Relaxed surfaces of NbTaN2 (P-6)

Miller indices refer to the conventional cell with roughly a = 5.2 Å, c = 5.8 Å. A slab's termination, or an adsorbate's site, needn't be the most stable one. Unless it was free, the lattice is the bulk crystal's, which may come from another functional.

A (10-12) slab (30 N, 15 Nb and 15 Ta atoms), relaxed in r2SCAN with the first 20 atoms held:
60
Lattice="5.2134 0 0 0 10.7371 0 0 0 26.6115" pbc="T T F"
Ta 0 2.183 11.268
Ta 2.607 7.552 11.268
N 4.194 3.996 11.817
N 1.587 9.375 11.833
N 1.573 3.19 12.336
N 4.179 8.569 12.351
Nb 2.607 5.02 12.896
Ta 0 10.389 12.896
Nb 2.607 1.696 13.293
N 4.66 1.705 13.291
Nb 0 7.079 13.314
N 2.054 7.084 13.307
Ta 0 3.755 13.711
Ta 2.607 9.123 13.711
N 1.587 0.199 14.26
N 4.194 5.578 14.276
N 1.573 4.772 14.794
N 4.179 10.13 14.778
Nb 0 1.223 15.339
Ta 2.607 6.592 15.339
N 1.62 0.147 7.601
N 4.227 5.547 7.581
Nb 2.566 1.795 8.112
Ta 5.167 7.179 8.144
N 2.007 3.92 8.424
Nb 5.211 4.031 8.443
N 4.626 9.273 8.399
Nb 2.607 9.369 8.436
Ta 5.196 0.543 8.801
Ta 2.578 5.917 8.784
N 4.208 2.475 9.395
N 1.601 7.83 9.398
N 1.576 1.62 9.929
N 4.18 6.981 9.924
Ta 2.605 3.453 10.447
Nb 5.211 8.825 10.458
N 2.06 5.509 10.848
Nb 2.618 0.137 10.871
N 4.667 0.151 10.865
Nb 0.012 5.496 10.867
Nb 2.619 3.28 15.744
N 4.665 3.279 15.749
Nb 0.015 8.642 15.731
N 2.061 8.638 15.739
Ta 0 5.316 16.155
Ta 2.603 10.688 16.157
N 1.59 1.787 16.692
N 4.196 7.146 16.676
N 4.191 0.938 17.219
N 1.586 6.298 17.207
Ta 5.179 2.856 17.818
Nb 2.587 8.221 17.822
Nb 2.595 4.755 18.17
N 4.62 4.877 18.191
Nb 5.211 10.134 18.18
N 2.011 10.263 18.2
Ta 2.559 1.608 18.479
Ta 5.159 6.967 18.467
N 1.608 3.239 19.027
N 4.256 8.613 19.033

A (11-20) slab (24 N, 12 Nb and 12 Ta atoms), relaxed in r2SCAN with the first 24 atoms held:
48
Lattice="5.8092 0 0 0 9.0299 0 0 0 23.7541" pbc="T T F"
N 1.462 2.741 10.057
N 4.347 2.741 10.057
N 1.462 6.298 10.071
N 4.347 6.298 10.071
N 1.462 9.022 10.538
N 4.347 9.022 10.538
Nb 0 1.505 11.091
Ta 2.905 1.505 11.091
Nb 1.465 4.515 11.091
Nb 4.344 4.515 11.091
Ta 0 7.525 11.091
Ta 2.905 7.525 11.091
N 1.462 1.783 12.678
N 4.347 1.783 12.678
N 1.462 7.256 12.663
N 4.347 7.256 12.663
N 1.462 4.507 13.144
N 4.347 4.507 13.144
Nb 1.465 0 13.697
Nb 4.344 0 13.697
Ta 0 3.01 13.697
Ta 2.905 3.01 13.697
Nb 0 6.02 13.697
Ta 2.905 6.02 13.697
N 1.446 1.753 7.571
N 4.363 1.753 7.571
N 1.462 7.286 7.573
N 4.347 7.286 7.573
N 1.461 4.511 7.969
N 4.348 4.511 7.969
Ta 0 2.976 8.411
Ta 2.905 2.963 8.403
Nb 0 6.076 8.399
Ta 2.905 6.058 8.41
Nb 1.454 0.005 8.453
Nb 4.355 0.005 8.453
N 1.463 2.819 15.259
N 4.346 2.819 15.259
N 1.462 6.219 15.272
N 4.347 6.219 15.272
Nb 0 1.481 16.141
Ta 2.905 1.489 16.134
Ta 0 7.553 16.118
Ta 2.905 7.507 16.158
N 1.472 9.005 16.227
N 4.337 9.005 16.227
Nb 1.477 4.509 16.353
Nb 4.332 4.509 16.353

A (11-24) slab (54 N, 27 Nb and 27 Ta atoms), relaxed in r2SCAN with the first 48 atoms held:
108
Lattice="9.0299 0 0 0 11.9359 0 0 0 26.5688" pbc="T T F"
N 2.732 3.557 11.263
N 6.289 3.569 11.256
N 2.732 9.534 11.28
N 6.289 9.547 11.273
N 0.008 3.149 11.49
N 0.008 9.126 11.507
Nb 4.515 2.665 11.757
Nb 3.01 5.655 11.768
Ta 6.02 5.655 11.768
Nb 4.515 8.645 11.778
Ta 3.01 11.623 11.768
Ta 6.02 11.623 11.768
N 1.774 1.292 12.525
N 7.247 1.28 12.532
N 1.774 7.269 12.541
N 7.247 7.257 12.548
N 4.523 0.872 12.759
N 4.523 6.849 12.775
Nb 0 0.387 13.025
Ta 1.505 3.378 13.036
Nb 7.525 3.378 13.036
Nb 0 6.368 13.047
Ta 1.505 9.345 13.036
Ta 7.525 9.345 13.036
N 2.732 4.98 13.817
N 6.289 4.992 13.81
N 2.732 10.938 13.8
N 6.289 10.951 13.793
N 0.008 4.572 14.044
N 0.008 10.531 14.027
Nb 3.01 1.1 14.305
Ta 6.02 1.1 14.305
Nb 4.515 4.09 14.316
Ta 3.01 7.068 14.305
Ta 6.02 7.068 14.305
Nb 4.515 10.046 14.294
N 1.774 2.715 15.079
N 7.247 2.703 15.086
N 1.774 8.674 15.062
N 7.247 8.661 15.069
N 4.523 2.295 15.313
N 4.523 8.254 15.296
Nb 0 1.813 15.585
Ta 1.505 4.791 15.574
Ta 7.525 4.791 15.574
Nb 0 7.769 15.563
Ta 1.505 10.759 15.574
Nb 7.525 10.759 15.574
N 1.711 4.581 7.582
N 7.327 4.588 7.582
N 7.328 10.532 7.597
N 1.681 10.555 7.566
Nb 0.004 3.658 7.999
Nb 0.001 9.603 7.987
Ta 1.459 0.498 8.104
Nb 7.563 0.498 8.076
Ta 1.463 6.473 8.094
Ta 7.567 6.477 8.107
N 2.726 2.128 8.717
N 6.286 2.136 8.73
N 2.732 8.077 8.712
N 6.295 8.098 8.701
N 0.001 1.842 9.024
N 0.011 7.798 9.033
Nb 4.512 1.282 9.231
Ta 2.977 4.185 9.185
Ta 6.053 4.178 9.175
Nb 4.516 7.233 9.214
Ta 6.065 10.142 9.192
Nb 2.977 10.156 9.176
N 7.256 5.835 10.03
N 1.764 5.852 10.02
N 1.764 11.829 10.032
N 7.256 11.812 10.035
N 4.524 5.42 10.197
N 4.522 11.398 10.211
Ta 1.514 1.98 10.509
Ta 7.512 1.974 10.508
Nb 0 4.961 10.523
Ta 1.521 7.946 10.514
Nb 7.514 7.944 10.518
Nb 9.026 10.935 10.529
N 2.754 0.396 16.328
N 6.264 0.408 16.322
N 2.751 6.359 16.315
N 6.262 6.364 16.317
N 0.011 0.03 16.535
N 0.004 5.989 16.524
Nb 4.509 5.378 16.82
Nb 4.515 11.357 16.831
Ta 2.97 2.567 16.882
Ta 6.056 2.571 16.89
Nb 2.984 8.531 16.882
Ta 6.053 8.538 16.873
N 1.722 4.147 17.627
N 7.305 4.121 17.614
N 1.719 10.129 17.634
N 7.294 10.11 17.643
N 4.509 3.62 17.699
N 4.528 9.609 17.694
Ta 1.423 0.28 18.019
Ta 7.607 0.271 18.004
Ta 1.412 6.243 18.002
Nb 7.598 6.258 18.028
Nb 9.022 3.126 18.07
Nb 0.003 9.121 18.077
N 9.023 1.307 18.972
N 0.019 7.304 18.957

A (10-10) slab (18 N, 9 Nb and 9 Ta atoms), relaxed in r2SCAN with the first 12 atoms held:
36
Lattice="5.2134 0 0 0 5.8092 0 0 0 26.9398" pbc="T T F"
Nb 0 0 11.965
Ta 0 2.905 11.965
N 1.587 1.462 12.243
N 1.587 4.347 12.243
N 4.179 1.462 13.201
N 4.179 4.347 13.201
Ta 2.607 0 13.47
Ta 2.607 2.905 13.47
Nb 0 1.465 14.975
N 2.054 1.462 14.967
Nb 0 4.344 14.975
N 2.054 4.347 14.967
Nb 2.702 0 7.597
Ta 2.74 2.905 7.641
N 4.182 1.458 7.759
N 4.182 4.351 7.759
N 1.548 1.465 8.619
N 1.548 4.344 8.619
Ta 0.012 0 8.967
Ta 0.011 2.905 8.978
Nb 2.592 1.458 10.445
Nb 2.592 4.351 10.445
N 4.649 1.459 10.458
N 4.649 4.35 10.458
Nb 2.611 0 16.483
Ta 2.611 2.905 16.485
N 4.199 1.462 16.732
N 4.199 4.347 16.732
N 1.599 1.463 17.752
N 1.599 4.347 17.752
Ta 5.189 0 18.025
Ta 5.187 2.905 18.033
N 4.614 1.448 19.4
N 4.614 4.361 19.4
Nb 2.697 1.46 19.46
Nb 2.697 4.349 19.46

A (12-30) slab (36 N, 18 Nb and 18 Ta atoms), relaxed in r2SCAN with the first 30 atoms held:
72
Lattice="5.8092 0 0 0 13.7934 0 0 0 24.8272" pbc="T T F"
Nb 1.465 0.985 10.551
Nb 4.344 0.985 10.551
N 1.462 7.469 10.92
N 4.347 7.469 10.92
N 1.462 10.232 10.863
N 4.347 10.232 10.863
Nb 0 11.823 11.12
Ta 2.905 11.823 11.12
N 1.462 3.974 11.578
N 4.347 3.974 11.578
Ta 0 8.867 11.689
Ta 2.905 8.867 11.689
Nb 1.465 5.911 12.258
Nb 4.344 5.911 12.258
N 1.462 1.365 12.569
N 4.347 1.365 12.569
N 1.462 12.395 12.626
N 4.347 12.395 12.626
Nb 0 2.956 12.827
Ta 2.905 2.956 12.827
N 1.462 8.9 13.284
N 4.347 8.9 13.284
Ta 0 0 13.395
Ta 2.905 0 13.395
Nb 1.465 10.838 13.964
Nb 4.344 10.838 13.964
N 1.462 3.528 14.333
N 4.347 3.528 14.333
N 1.462 6.291 14.276
N 4.347 6.291 14.276
N 1.461 0.287 7.55
N 4.348 0.287 7.55
N 1.441 11.311 7.609
N 4.369 11.311 7.609
Nb 0 1.74 7.831
Ta 2.905 1.673 7.89
Ta 2.905 12.565 8.247
N 1.461 7.922 8.267
N 4.348 7.922 8.267
Ta 0 12.615 8.257
Nb 1.455 9.784 8.843
Nb 4.354 9.784 8.843
N 1.464 2.601 9.142
N 4.345 2.601 9.142
N 1.458 5.319 9.197
N 4.351 5.319 9.197
Nb 0 6.947 9.347
Ta 2.905 6.941 9.354
N 1.46 12.82 9.902
N 4.349 12.82 9.902
Ta 0 3.998 9.974
Ta 2.905 4.004 9.972
Nb 0 7.858 14.51
Ta 2.905 7.852 14.505
N 1.463 0.116 14.971
N 4.347 0.116 14.971
Ta 0 4.94 15.162
Ta 2.905 4.937 15.17
Nb 1.47 1.988 15.683
Nb 4.339 1.988 15.683
N 1.461 8.367 16.012
N 4.349 8.367 16.012
Nb 0 12.768 16.09
Ta 2.905 12.765 16.075
N 1.468 11.281 16.403
N 4.341 11.281 16.403
Ta 0 9.834 16.597
Ta 2.905 9.802 16.627
N 1.447 5.041 16.661
N 4.362 5.041 16.661
Nb 1.479 6.837 17.334
Nb 4.331 6.837 17.334
